Relaxed crystal structures

TlSbO3 (R-3), relaxed in r2SCAN+rVV10:
{"group": "R-3", "cell": {"a": 5.322, "c": 21.066}, "sites": [["Tl", "6c", 0, 0, 0.3752], ["Sb", "6c", 0, 0, 0.1665], ["O", "18f", 0.3332, 0.0477, 0.2193]]}

KTlO (C2/m), relaxed in r2SCAN+rVV10:
{"group": "C2/m", "cell": {"a": 12.807, "b": 3.587, "c": 6.193, "beta": 106.76}, "sites": [["Tl", "4i", 0.3639, 0, 0.1525], ["K", "4i", 0.8716, 0, 0.6527], ["O", "4i", 0.2501, 0, 0.783]]}

Tl2TiO3 (Cmcm), relaxed in r2SCAN+rVV10:
{"group": "Cmcm", "cell": {"a": 14.355, "b": 5.205, "c": 5.58}, "sites": [["Tl", "8g", 0.1617, 0.6709, 0.25], ["Ti", "4c", 0, 0.1185, 0.25], ["O", "8e", 0.0874, 0, 0], ["O", "4c", 0, 0.4493, 0.25]]}

Tl2Zn2O3 (R32), relaxed in r2SCAN+rVV10:
{"group": "R32", "cell": {"a": 5.535, "c": 14.752}, "sites": [["Tl", "6c", 0, 0, 0.1134], ["Zn", "6c", 0, 0, 0.3229], ["O", "9d", 0.3182, 0, 0]]}

LiTl2BO3 (R3), relaxed in r2SCAN+rVV10:
{"group": "R3", "cell": {"a": 5.027, "c": 16.33}, "sites": [["Tl", "3a", 0, 0, 0.1035], ["Tl", "3a", 0, 0, 0.8964], ["Li", "3a", 0, 0, 0.3311], ["B", "3a", 0, 0, 0.6673], ["O", "9b", 0.3907, 0.3316, 0.0004]]}

TlSbO2 (P2/c), relaxed in r2SCAN+rVV10:
{"group": "P2/c", "cell": {"a": 5.767, "b": 5.056, "c": 5.434, "beta": 98.46}, "sites": [["Tl", "2f", 0.5, 0.7065, 0.25], ["Sb", "2e", 0, 0.1807, 0.25], ["O", "4g", 0.2159, 0.0423, 0.9894]]}

TlSbO2 (P21/m), relaxed in r2SCAN+rVV10:
{"group": "P2_1/m", "cell": {"a": 6.136, "b": 4.14, "c": 6.454, "beta": 92.2}, "sites": [["Tl", "2e", 0.2427, 0.25, 0.4319], ["Sb", "2e", 0.7056, 0.25, 0.0729], ["O", "2e", 0.3991, 0.25, 0.9434], ["O", "2e", 0.634, 0.25, 0.361]]}

TlBiO2 (P21/m), relaxed in r2SCAN+rVV10:
{"group": "P2_1/m", "cell": {"a": 6.148, "b": 4.355, "c": 6.344, "beta": 95.53}, "sites": [["Tl", "2e", 0.2503, 0.25, 0.4263], ["Bi", "2e", 0.7165, 0.25, 0.0804], ["O", "2e", 0.3885, 0.25, 0.9341], ["O", "2e", 0.6352, 0.25, 0.3853]]}

CsTlO (C2/m), relaxed in r2SCAN+rVV10:
{"group": "C2/m", "cell": {"a": 14.023, "b": 3.738, "c": 6.542, "beta": 106.32}, "sites": [["Tl", "4i", 0.3521, 0, 0.1415], ["Cs", "4i", 0.8798, 0, 0.6575], ["O", "4i", 0.2476, 0, 0.7954]]}

TlSbO2 (C2/m), relaxed in r2SCAN+rVV10:
{"group": "C2/m", "cell": {"a": 12.381, "b": 4.167, "c": 6.444, "beta": 105.39}, "sites": [["Tl", "4i", 0.1177, 0, 0.3793], ["Sb", "4i", 0.3548, 0, 0.1199], ["O", "4i", 0.198, 0, 0.9207], ["O", "4i", 0.3178, 0, 0.3931]]}

TlSbO2 (C2/c), relaxed in r2SCAN+rVV10:
{"group": "C2/c", "cell": {"a": 8.482, "b": 10.268, "c": 5.414, "beta": 137.54}, "sites": [["Tl", "4e", 0, 0.6462, 0.25], ["Sb", "4e", 0, 0.0888, 0.25], ["O", "8f", 0.2154, 0.0204, 0.206]]}

TlSbO2 (I-4), relaxed in r2SCAN+rVV10:
{"group": "I-4", "cell": {"a": 7.139, "c": 11.778}, "sites": [["Tl", "8g", 0.5168, 0.2658, 0.8587], ["Sb", "8g", 0.2702, -0.0069, 0.0951], ["O", "8g", 0.2146, -0.078, 0.9358], ["O", "8g", 0.4671, 0.1838, 0.0637]]}
